Relaxed structures from a DFT study of Si on Zr's site in HfZrO4 (P21)

They can include metastable forms and reference structures, such as a clean host or a free molecule. Learned potentials proposed many of the starting structures, and made any amorphous part.

A periodic cell (Hf16O64SiZr15), relaxed in r2SCAN:
96
Lattice="-0.0046 0 10.5321 10.0993 0 5.2652 -0.0023 10.1551 5.266" pbc="T T T"
O 2.14 0.871 1.931
Si 1.369 2.434 2.312
O 2.61 3.164 3.294
O 0.305 1.571 3.588
O 5.203 1.239 3.795
O 0.181 6.394 3.855
O 2.875 0.691 4.544
O 7.847 0.727 4.476
O 2.826 5.825 4.569
Hf 3.789 2.497 5.06
Hf 1.165 5.091 5.491
O 2.207 3.301 5.995
O 7.313 3.348 5.989
O 2.248 8.452 6.005
O 4.846 1.268 6.417
O 9.947 1.304 6.359
O 4.85 6.343 6.453
O 4.865 3.802 6.684
O 7.255 0.766 7.104
O 2.193 0.721 7.164
O 2.167 5.843 7.218
O 7.197 5.771 7.184
Zr 6.221 2.554 7.719
Zr 1.156 7.645 7.738
Zr 6.259 7.578 7.739
Zr 1.204 2.515 7.762
Zr 8.994 0.135 7.997
Zr 3.849 10.125 8.016
Zr 8.962 5.016 8.111
Zr 3.848 5.078 8.073
O 7.887 3.242 8.615
O 2.872 8.319 8.619
O 7.939 8.358 8.594
O 2.842 3.284 8.671
O 0.133 1.256 9.039
O 5.248 1.251 9.095
O 5.189 6.337 9.117
O 0.18 6.378 9.137
O 5.228 3.799 9.346
O 5.222 8.865 9.332
O 0.201 8.993 9.298
O 0.082 3.802 9.535
O 10.004 4.021 9.663
O 7.964 0.733 9.763
O 2.838 0.755 9.792
O 7.835 5.903 9.798
O 2.831 5.77 9.882
Hf 8.921 7.625 10.346
Hf 3.886 2.515 10.365
Hf 8.905 2.544 10.371
Hf 3.869 7.583 10.371
Hf 1.17 0.019 10.66
Hf 6.227 5.084 10.693
Hf 1.229 10.137 10.685
Hf 6.195 10.128 10.681
Hf 1.193 4.985 10.811
O 7.249 3.314 11.238
O 2.216 8.375 11.237
O 7.251 8.37 11.227
O 2.188 3.13 11.318
O 9.956 1.248 11.626
O 4.87 1.233 11.682
O 4.859 6.328 11.734
O 9.887 6.368 11.74
O 4.829 3.781 11.948
O 4.884 8.869 11.946
O 9.928 8.925 11.914
O 9.959 3.791 12.145
O 7.253 0.769 12.371
O 0.198 3.712 12.379
O 7.219 5.787 12.448
O 2.195 5.84 12.46
Zr 6.204 2.534 12.98
Zr 1.178 7.609 13.01
Zr 6.277 7.607 13.015
Zr 3.829 5.064 13.332
Zr 3.88 10.139 13.314
Zr 8.907 5.09 13.382
O 7.849 3.281 13.896
O 2.873 8.339 13.89
O 7.963 8.366 13.862
O 5.203 6.325 14.38
O 5.113 3.776 14.608
O 0.192 8.911 14.584
O 5.245 8.868 14.604
O 7.841 5.885 15.086
Hf 8.831 2.441 15.586
Hf 3.871 7.61 15.63
Hf 8.94 7.624 15.599
Hf 6.268 10.133 15.932
Hf 6.2 5.077 15.973
O 7.287 8.381 16.505
O 9.878 6.252 16.988
O 9.933 8.843 17.175
O 4.908 8.869 17.203
Zr 8.908 10.13 18.517

A periodic cell (Hf16O64SiZr15, charge +2), relaxed in r2SCAN:
96
Lattice="-0.0046 0 10.5321 10.0993 0 5.2652 -0.0023 10.1551 5.266" pbc="T T T"
O 2.182 1.222 1.828
Si 1.31 2.438 2.659
O 2.587 3.249 3.392
O 0.301 1.502 3.663
O 5.165 1.255 3.826
O 0.181 6.361 3.878
O 0.004 3.929 4.319
O 2.825 0.745 4.523
O 7.804 0.745 4.474
O 2.803 5.874 4.565
Hf 3.813 2.511 5.118
Hf 1.166 5.091 5.482
O 7.327 3.344 6.008
O 2.237 3.334 6.133
O 2.308 8.582 6.091
O 9.779 1.165 6.358
O 4.834 1.268 6.443
O 4.856 6.342 6.481
O 4.847 3.795 6.718
O 7.191 0.728 7.154
O 2.188 0.752 7.177
O 7.197 5.744 7.217
O 2.2 5.884 7.185
Zr 1.058 2.48 7.695
Zr 6.24 2.553 7.716
Zr 1.188 7.642 7.763
Zr 6.275 7.582 7.768
Zr 8.937 0.064 7.995
Zr 3.842 10.134 8.033
Zr 8.97 5.008 8.126
Zr 3.899 5.166 8.063
O 7.939 3.219 8.6
O 7.954 8.325 8.636
O 2.851 8.411 8.665
O 2.68 3.372 8.842
O 5.279 1.243 9.114
O 0.132 1.252 9.077
O 0.184 6.381 9.173
O 5.217 6.353 9.151
O 5.201 3.794 9.332
O 5.216 8.888 9.335
O 0.187 8.973 9.328
O 0.015 3.847 9.485
O 7.984 0.72 9.79
O 2.869 0.75 9.801
O 7.868 5.832 9.81
O 2.801 5.921 9.783
O 2.34 3.391 10.303
Hf 4.092 2.361 10.406
Hf 8.871 2.549 10.39
Hf 3.877 7.617 10.395
Hf 8.934 7.606 10.387
Hf 1.151 0.052 10.693
Hf 1.152 5.14 10.687
Hf 6.217 5.073 10.707
Hf 1.226 10.111 10.706
Hf 6.194 10.124 10.705
O 7.169 3.266 11.217
O 7.262 8.363 11.249
O 2.225 8.388 11.283
O 9.947 1.24 11.649
O 4.941 1.152 11.734
O 4.842 6.309 11.746
O 9.901 6.335 11.766
O 4.748 3.715 11.981
O 4.881 8.859 11.963
O 9.963 8.869 11.953
O 9.856 3.768 12.066
O 0.48 3.593 12.253
O 7.282 0.751 12.398
O 2.201 5.823 12.393
O 7.189 5.764 12.449
Zr 6.21 2.514 13.033
Zr 1.193 7.592 13.045
Zr 6.255 7.597 13.029
Zr 3.861 10.125 13.326
Zr 3.831 5.098 13.361
Zr 8.877 5.092 13.391
O 7.835 3.282 13.898
O 2.869 8.339 13.924
O 7.942 8.352 13.89
O 5.2 6.337 14.41
O 5.112 3.79 14.642
O 0.204 8.897 14.636
O 5.242 8.869 14.627
O 7.838 5.889 15.091
Hf 8.84 2.429 15.597
Hf 8.941 7.626 15.624
Hf 3.873 7.643 15.668
Hf 6.215 5.079 15.988
Hf 6.331 10.074 15.959
O 7.306 8.355 16.547
O 9.837 6.233 17.024
O 4.929 8.847 17.24
O 9.944 8.826 17.214
Zr 8.896 10.091 18.565

A periodic cell (Hf16O64SiZr15, charge -2), relaxed in r2SCAN:
96
Lattice="-0.0046 0 10.5321 10.0993 0 5.2652 -0.0023 10.1551 5.266" pbc="T T T"
O 2.234 0.841 1.892
Si 1.662 2.544 2.34
Zr 3.88 0.004 2.82
O 3.072 3.124 3.223
O 5.253 1.257 3.864
O 0.206 6.39 3.867
O 0.114 1.192 4.033
O 7.873 0.715 4.546
O 2.868 0.706 4.574
O 2.86 5.781 4.57
Hf 3.881 2.522 5.089
Hf 1.135 0.039 5.435
Hf 1.149 5.078 5.443
O 7.157 3.197 5.932
O 2.19 3.26 5.919
O 2.215 8.381 5.996
O 9.811 1.198 6.423
O 4.831 1.254 6.461
O 4.861 6.339 6.467
O 4.839 3.803 6.675
O 2.149 0.702 7.189
O 7.183 0.678 7.204
O 2.158 5.787 7.201
O 7.21 5.75 7.208
Zr 6.231 2.526 7.725
Zr 1.185 2.552 7.759
Zr 1.179 7.613 7.754
Zr 6.259 7.593 7.753
Zr 8.973 0.077 8.081
Zr 8.976 5.01 8.068
Zr 3.86 5.081 8.077
O 2.917 3.243 8.609
O 7.92 3.214 8.588
O 2.893 8.329 8.614
O 7.954 8.335 8.602
O 5.195 1.261 9.119
O 0.165 6.327 9.145
O 5.211 6.342 9.129
O 0.185 1.286 9.157
O 0.256 3.794 9.301
O 5.26 3.81 9.334
O 0.223 8.85 9.329
O 5.249 8.87 9.356
O 10.069 3.959 9.531
O 2.827 0.749 9.82
O 7.817 0.752 9.816
O 2.827 5.814 9.838
O 7.863 5.885 9.818
Hf 3.903 2.529 10.351
Hf 8.942 2.52 10.367
Hf 3.859 7.606 10.374
Hf 8.931 7.621 10.355
Hf 1.139 0.041 10.741
Hf 1.118 5.058 10.746
Hf 6.242 5.084 10.699
Hf 6.231 10.149 10.72
O 7.257 8.348 11.239
O 2.204 8.357 11.244
O 2.222 3.263 11.256
O 7.267 3.305 11.252
O 4.87 1.272 11.728
O 4.861 6.345 11.73
O 9.89 6.351 11.74
O 9.879 1.302 11.818
O 4.889 3.816 11.916
O 9.951 3.813 12.017
O 4.869 8.871 11.962
O 9.942 8.874 11.962
O 7.204 0.717 12.452
O 2.164 5.782 12.467
O 7.208 5.786 12.469
Zr 6.238 2.553 13.004
Zr 6.253 7.629 13.019
Zr 1.166 7.653 12.996
Zr 3.877 5.085 13.317
Zr 8.92 5.068 13.343
Zr 3.843 10.15 13.334
Zr 8.912 0.041 13.355
O 7.944 3.25 13.892
O 2.89 8.307 13.894
O 7.948 8.34 13.885
O 5.229 6.35 14.395
O 5.259 3.821 14.602
O 0.195 8.92 14.607
O 5.23 8.88 14.623
O 7.883 5.833 15.109
Hf 3.865 7.602 15.642
Hf 8.926 7.625 15.627
Hf 8.944 2.554 15.669
Hf 6.229 5.057 15.987
Hf 6.215 10.142 15.978
O 7.246 8.344 16.508
O 9.648 3.983 16.959
O 9.942 6.43 17.015
O 4.871 8.868 17.234
O 9.904 8.931 17.192

A periodic cell (Hf16O64SiZr15, charge -1, atomic moments summing to 0.6 μB), relaxed in r2SCAN:
96
Lattice="-0.0046 0 10.5321 10.0993 0 5.2652 -0.0023 10.1551 5.266" pbc="T T T"
O 2.215 0.83 1.938
Si 1.716 2.431 2.268
O 2.907 3.111 3.259
O 5.258 1.258 3.868
O 0.193 6.395 3.866
O 0.191 1.258 3.968
O 0.04 3.936 4.199
O 2.891 0.685 4.585
O 7.898 0.719 4.564
O 2.85 5.788 4.565
Hf 3.861 2.505 5.108
Hf 1.146 0.046 5.428
Hf 1.144 5.084 5.435
O 7.173 3.221 5.933
O 2.192 3.269 5.949
O 2.221 8.399 5.996
O 9.89 1.248 6.441
O 4.842 1.256 6.468
O 4.855 6.335 6.463
O 4.837 3.797 6.682
O 2.155 0.713 7.193
O 7.21 0.7 7.2
O 7.202 5.747 7.196
O 2.155 5.796 7.2
Zr 6.236 2.537 7.725
Zr 1.178 7.623 7.744
Zr 6.263 7.579 7.749
Zr 1.174 2.559 7.751
Zr 8.992 0.094 8.078
Zr 8.97 5.028 8.065
Zr 3.851 5.081 8.078
Zr 3.921 10.132 8.101
O 2.892 3.245 8.646
O 7.922 3.228 8.599
O 2.897 8.317 8.615
O 7.95 8.337 8.601
O 0.183 1.288 9.145
O 5.209 1.265 9.13
O 0.168 6.343 9.145
O 5.205 6.34 9.132
O 0.231 3.806 9.31
O 5.255 3.805 9.336
O 0.218 8.883 9.323
O 5.25 8.873 9.358
O 2.837 0.739 9.838
O 7.872 0.747 9.827
O 7.86 5.875 9.822
O 2.828 5.791 9.855
Hf 3.914 2.518 10.341
Hf 8.959 2.543 10.349
Hf 3.857 7.601 10.379
Hf 8.922 7.623 10.354
Hf 1.135 0.023 10.702
Hf 1.1 5.077 10.741
Hf 6.235 5.081 10.701
Hf 6.244 10.152 10.726
O 7.258 3.298 11.246
O 7.25 8.347 11.24
O 2.2 8.356 11.242
O 2.169 3.191 11.309
O 4.862 1.26 11.734
O 4.846 6.338 11.742
O 9.889 6.362 11.738
O 9.886 1.304 11.788
O 4.849 3.8 11.925
O 9.937 8.895 11.947
O 9.933 3.821 11.992
O 4.872 8.872 11.963
O 7.201 0.72 12.456
O 2.143 5.77 12.465
O 7.198 5.784 12.467
Zr 6.238 2.555 12.999
Zr 6.254 7.63 13.024
Zr 1.163 7.653 12.991
Zr 8.909 0.04 13.343
Zr 3.859 5.095 13.319
Zr 8.911 5.081 13.341
Zr 3.847 10.144 13.333
O 7.929 3.262 13.898
O 2.887 8.307 13.89
O 7.95 8.352 13.879
O 5.221 6.344 14.392
O 5.186 3.807 14.596
O 0.194 8.92 14.598
O 5.232 8.881 14.626
O 7.877 5.836 15.105
Hf 3.868 7.605 15.644
Hf 8.923 7.639 15.618
Hf 8.949 2.562 15.675
Hf 6.216 5.054 15.977
Hf 6.234 10.142 15.975
O 7.251 8.351 16.508
O 9.728 3.936 17.033
O 9.922 6.424 17.007
O 4.885 8.863 17.234
O 9.908 8.933 17.188

A periodic cell (Hf16O64SiZr15, charge +1, atomic moments summing to 0.9 μB), relaxed in r2SCAN:
96
Lattice="-0.0046 0 10.5321 10.0993 0 5.2652 -0.0023 10.1551 5.266" pbc="T T T"
O 2.129 0.804 1.939
Si 1.146 2.294 2.202
O 2.416 3.165 3.112
O 0.242 1.547 3.579
O 5.223 1.253 3.823
O 0.181 6.396 3.863
O 2.875 0.724 4.542
O 7.903 0.74 4.531
O 2.824 5.822 4.539
Hf 3.872 2.454 5.144
Hf 1.155 5.109 5.468
O 2.214 3.296 5.893
O 7.281 3.331 5.978
O 2.238 8.405 5.997
O 4.882 1.254 6.444
O 10.048 1.34 6.384
O 4.845 6.332 6.458
O 4.855 3.786 6.695
O 7.274 0.769 7.125
O 2.218 0.744 7.164
O 2.159 5.821 7.212
O 7.189 5.766 7.186
Zr 1.192 2.526 7.745
Zr 6.239 2.561 7.737
Zr 1.162 7.642 7.742
Zr 6.255 7.582 7.749
Zr 8.96 0.083 8.025
Zr 3.853 10.133 8.031
Zr 8.952 5.031 8.106
Zr 3.843 5.082 8.082
O 7.884 3.26 8.63
O 2.875 8.321 8.623
O 7.93 8.375 8.611
O 2.837 3.272 8.681
O 0.159 1.269 9.048
O 5.252 1.26 9.113
O 5.189 6.342 9.129
O 0.186 6.373 9.155
O 5.234 3.805 9.348
O 5.229 8.874 9.341
O 0.207 8.982 9.314
O 0.126 3.803 9.488
O 10.037 4.005 9.608
O 2.862 0.745 9.815
O 7.959 0.73 9.791
O 7.837 5.907 9.804
O 2.828 5.779 9.879
Hf 3.925 2.507 10.356
Hf 8.91 2.558 10.371
Hf 3.873 7.598 10.37
Hf 8.924 7.631 10.35
Hf 6.231 5.091 10.696
Hf 1.238 10.139 10.695
Hf 6.235 10.122 10.681
Hf 1.162 5.04 10.783
O 7.242 3.313 11.245
O 2.223 8.388 11.249
O 7.26 8.371 11.244
O 2.18 3.112 11.357
O 9.969 1.26 11.629
O 4.873 1.241 11.706
O 4.853 6.338 11.744
O 9.882 6.375 11.75
O 9.928 8.933 11.913
O 4.805 3.785 11.95
O 4.894 8.874 11.952
O 9.95 3.798 12.103
O 0.051 3.687 12.238
O 7.251 0.773 12.406
O 2.176 5.839 12.441
O 7.209 5.786 12.456
Zr 6.21 2.548 12.987
Zr 1.179 7.62 13.014
Zr 6.274 7.616 13.02
Zr 3.844 5.128 13.307
Zr 3.887 10.131 13.327
Zr 8.905 5.097 13.372
O 7.859 3.29 13.915
O 2.878 8.343 13.897
O 7.968 8.362 13.875
O 5.213 6.333 14.386
O 5.044 3.782 14.596
O 0.196 8.905 14.579
O 5.256 8.873 14.613
O 7.851 5.876 15.094
Hf 8.865 2.494 15.612
Hf 3.884 7.606 15.636
Hf 8.937 7.633 15.62
Hf 1.203 10.131 15.911
Hf 6.201 5.074 15.976
Hf 6.269 10.133 15.958
O 7.284 8.38 16.52
O 9.874 6.282 16.998
O 4.899 8.867 17.21
O 9.937 8.861 17.187
Zr 8.915 10.147 18.538

A periodic cell (Hf16O64SiZr15, charge +2), relaxed in r2SCAN:
96
Lattice="-0.0046 0 10.5321 10.0993 0 5.2652 -0.0023 10.1551 5.266" pbc="T T T"
O 2.163 0.769 1.917
Si 1.417 2.262 2.373
O 0.377 3.729 2.729
O 2.743 2.965 3.294
O 0.383 1.383 3.709
O 5.264 1.245 3.848
O 0.158 6.35 3.869
O 0.136 3.831 4.188
O 7.898 0.644 4.499
O 2.81 5.826 4.52
O 2.929 0.633 4.592
Hf 3.804 2.485 5.065
Hf 1.205 5.163 5.515
O 2.235 3.354 6.013
O 7.378 3.4 6.009
O 2.195 8.423 5.954
O 4.828 6.354 6.431
O 4.874 1.275 6.458
O 10.068 1.57 6.483
O 4.9 3.806 6.68
O 7.301 0.808 7.09
O 7.161 5.824 7.149
O 2.186 0.774 7.15
O 2.171 5.868 7.183
Zr 1.178 2.524 7.715
Zr 6.231 2.556 7.726
Zr 6.214 7.634 7.709
Zr 1.166 7.694 7.726
Zr 3.876 0.003 8.035
Zr 8.985 0.112 8.039
Zr 3.876 5.091 8.042
Zr 8.788 5.15 8.119
Zr 3.89 10.148 8.054
O 7.923 3.29 8.634
O 2.89 8.332 8.598
O 7.953 8.283 8.569
O 2.744 3.354 8.738
O 0.134 1.251 9.05
O 5.218 1.282 9.117
O 5.219 6.34 9.104
O 0.199 6.36 9.118
O 5.183 3.8 9.334
O 0.189 8.937 9.301
O 5.253 8.876 9.31
O 0.035 3.816 9.533
O 2.824 0.779 9.792
O 7.93 0.761 9.775
O 2.86 5.834 9.822
O 7.857 5.858 9.824
Hf 8.927 7.659 10.35
Hf 3.819 2.534 10.376
Hf 8.85 2.498 10.385
Hf 3.882 7.628 10.359
Hf 1.156 0.05 10.641
Hf 1.258 5.065 10.667
Hf 6.181 5.082 10.692
Hf 1.215 10.135 10.657
Hf 6.198 10.126 10.7
O 7.209 3.281 11.216
O 2.211 8.358 11.23
O 7.246 8.355 11.228
O 2.011 3.181 11.413
O 9.918 1.227 11.65
O 4.838 1.262 11.707
O 4.84 6.338 11.724
O 9.889 6.414 11.749
O 4.786 3.795 11.914
O 9.918 3.818 11.949
O 4.888 8.883 11.934
O 9.911 9.022 11.89
O 7.224 0.745 12.394
O 2.188 5.815 12.403
O 7.197 5.763 12.435
Zr 6.17 2.535 12.968
Zr 1.197 7.579 13.003
Zr 6.27 7.605 13.011
Zr 3.826 5.065 13.31
Zr 8.889 5.088 13.366
O 7.86 3.247 13.856
O 2.866 8.351 13.864
O 7.962 8.383 13.857
O 5.184 6.333 14.362
O 5.13 3.786 14.594
O 0.196 8.901 14.573
O 5.234 8.886 14.585
O 7.822 5.893 15.039
Hf 8.787 2.394 15.528
Hf 3.853 7.634 15.606
Hf 8.922 7.602 15.595
Hf 6.177 5.086 15.935
Hf 6.219 10.151 15.94
O 7.276 8.401 16.49
O 9.859 6.131 16.965
O 9.935 8.791 17.166
O 4.872 8.896 17.172
Zr 8.906 10.088 18.496

A periodic cell (Hf16O64SiZr15, charge +2), relaxed in r2SCAN:
96
Lattice="-0.0046 0 10.5321 10.0993 0 5.2652 -0.0023 10.1551 5.266" pbc="T T T"
O 2.048 0.794 1.903
Si 0.916 2.143 2.193
Zr 3.846 0.014 2.785
O 0.183 1.512 3.585
O 5.233 1.259 3.877
O 0.185 6.386 3.866
O 0.01 3.962 4.295
O 7.915 0.749 4.542
O 2.82 0.852 4.491
O 2.825 5.813 4.508
Hf 3.927 2.447 5.255
Hf 1.167 5.106 5.465
O 2.24 3.319 5.909
O 7.247 3.295 5.971
O 2.241 8.384 5.996
O 9.973 1.253 6.367
O 4.91 1.228 6.497
O 4.85 6.32 6.463
O 4.866 3.771 6.734
O 2.262 0.782 7.15
O 7.257 0.735 7.157
O 2.173 5.83 7.211
O 7.197 5.753 7.19
Zr 1.203 2.536 7.746
Zr 1.173 7.644 7.749
Zr 6.273 2.553 7.758
Zr 6.253 7.585 7.756
Zr 8.965 5.019 8.113
Zr 3.85 5.093 8.096
O 7.91 3.257 8.642
O 2.854 8.392 8.648
O 7.919 8.374 8.629
O 2.82 3.304 8.777
O 0.171 1.275 9.049
O 5.195 6.35 9.141
O 5.271 1.261 9.151
O 0.189 6.38 9.169
O 5.266 3.808 9.342
O 5.218 8.893 9.341
O 0.197 8.974 9.34
O 0.155 3.817 9.461
O 7.952 0.717 9.818
O 2.869 0.769 9.824
O 7.863 5.878 9.8
O 2.814 5.848 9.852
Hf 4.007 2.501 10.339
Hf 8.923 2.559 10.386
Hf 3.878 7.625 10.372
Hf 8.932 7.614 10.357
Hf 1.148 5.114 10.733
Hf 6.252 5.088 10.704
Hf 1.249 10.141 10.701
Hf 6.262 10.117 10.684
O 7.252 3.304 11.256
O 2.239 8.425 11.269
O 7.27 8.366 11.255
O 2.295 3.268 11.422
O 9.986 1.254 11.63
O 4.859 6.349 11.746
O 4.856 1.244 11.752
O 9.886 6.354 11.759
O 4.845 3.802 11.945
O 9.933 8.891 11.924
O 4.893 8.87 11.955
O 9.945 3.788 12.083
O 7.243 0.775 12.429
O 2.183 5.868 12.411
O 7.211 5.791 12.457
Zr 6.209 2.548 13.013
O 2.328 3.211 12.957
Zr 1.184 7.62 13.025
Zr 6.262 7.618 13.018
Zr 3.875 5.174 13.277
Zr 3.897 10.123 13.349
Zr 8.899 10.146 13.314
Zr 8.909 5.106 13.364
O 7.851 3.312 13.93
O 7.962 8.327 13.896
O 2.874 8.358 13.917
O 5.233 6.337 14.391
O 4.958 3.782 14.599
O 0.185 8.892 14.581
O 5.258 8.873 14.623
O 7.868 5.854 15.111
Hf 8.877 2.527 15.606
Hf 3.894 7.597 15.648
Hf 8.934 7.63 15.647
Hf 1.22 10.092 15.893
Hf 6.214 5.067 15.987
Hf 6.267 10.127 15.99
O 7.278 8.375 16.534
O 9.874 6.274 17.011
O 4.885 8.868 17.226
O 9.939 8.856 17.203
O 10.059 3.579 17.391
Zr 8.916 10.148 18.554

A periodic cell (Hf16O64SiZr15), relaxed in r2SCAN:
96
Lattice="-0.0046 0 10.5321 10.0993 0 5.2652 -0.0023 10.1551 5.266" pbc="T T T"
O 2.093 1.079 1.917
Zr 3.816 0.014 2.776
O 2.666 3.288 3.282
O 5.167 1.275 3.804
O 0.157 1.31 3.909
O 0.183 6.388 3.864
O 2.833 0.739 4.54
O 7.807 0.759 4.489
O 2.826 5.861 4.571
Hf 3.812 2.517 5.089
Hf 1.127 0.055 5.392
Hf 1.162 5.088 5.487
O 2.205 3.307 5.989
O 7.324 3.358 6.013
O 2.257 8.54 6.051
O 9.792 1.202 6.382
O 4.827 1.288 6.422
O 4.85 6.359 6.468
O 4.874 3.809 6.683
O 2.158 0.745 7.155
O 7.195 0.734 7.151
O 7.202 5.774 7.215
O 2.187 5.872 7.198
Zr 6.239 2.544 7.725
Zr 1.202 2.526 7.798
Zr 1.149 7.639 7.758
Zr 6.249 7.597 7.761
Zr 3.827 0.002 8.055
Zr 8.963 0.099 8.071
Zr 8.964 5.001 8.137
Zr 3.87 5.11 8.064
O 7.922 3.216 8.611
O 2.872 3.319 8.645
O 2.844 8.386 8.633
O 7.925 8.355 8.62
O 0.128 1.271 9.099
O 5.198 1.269 9.089
O 5.197 6.364 9.142
O 0.18 6.343 9.153
O 5.271 3.824 9.33
O 0.179 8.898 9.33
O 5.194 8.909 9.339
O 0.11 3.802 9.553
O 10.036 3.971 9.647
O 7.84 0.743 9.798
O 2.782 0.819 9.799
O 2.823 5.854 9.835
O 7.86 5.877 9.813
Hf 3.959 2.536 10.312
Hf 8.911 2.503 10.392
Hf 3.843 7.638 10.381
Hf 8.918 7.622 10.367
Hf 1.111 0.043 10.692
Hf 1.186 5.104 10.741
Hf 6.232 5.104 10.718
Hf 6.186 10.146 10.702
O 2.317 3.329 11.235
O 2.186 8.396 11.245
O 7.235 8.373 11.233
O 7.248 3.325 11.256
O 4.832 1.258 11.695
O 4.85 6.366 11.744
O 9.888 6.358 11.749
O 9.883 1.266 11.761
O 4.855 3.818 11.952
O 4.857 8.896 11.961
O 9.926 8.889 11.953
O 9.984 3.81 12.156
O 0.264 3.663 12.349
O 7.2 0.749 12.417
O 2.196 5.873 12.443
O 7.209 5.811 12.466
Si 1.644 2.7 12.652
Zr 6.209 2.552 12.994
Zr 1.162 7.637 13.005
Zr 6.252 7.643 13.024
Zr 8.884 0.001 13.295
Zr 3.867 5.144 13.332
Zr 8.893 5.077 13.383
O 7.866 3.276 13.905
O 2.841 8.363 13.918
O 7.934 8.355 13.893
O 5.216 6.367 14.405
O 5.13 3.813 14.616
O 0.17 8.92 14.611
O 5.202 8.894 14.623
O 7.854 5.861 15.105
Hf 8.85 2.445 15.625
Hf 8.907 7.614 15.632
Hf 3.849 7.641 15.661
Hf 6.207 5.091 15.996
Hf 6.217 10.132 15.969
O 7.246 8.366 16.517
O 9.865 6.258 17.007
O 4.877 8.883 17.242
O 9.891 8.863 17.189
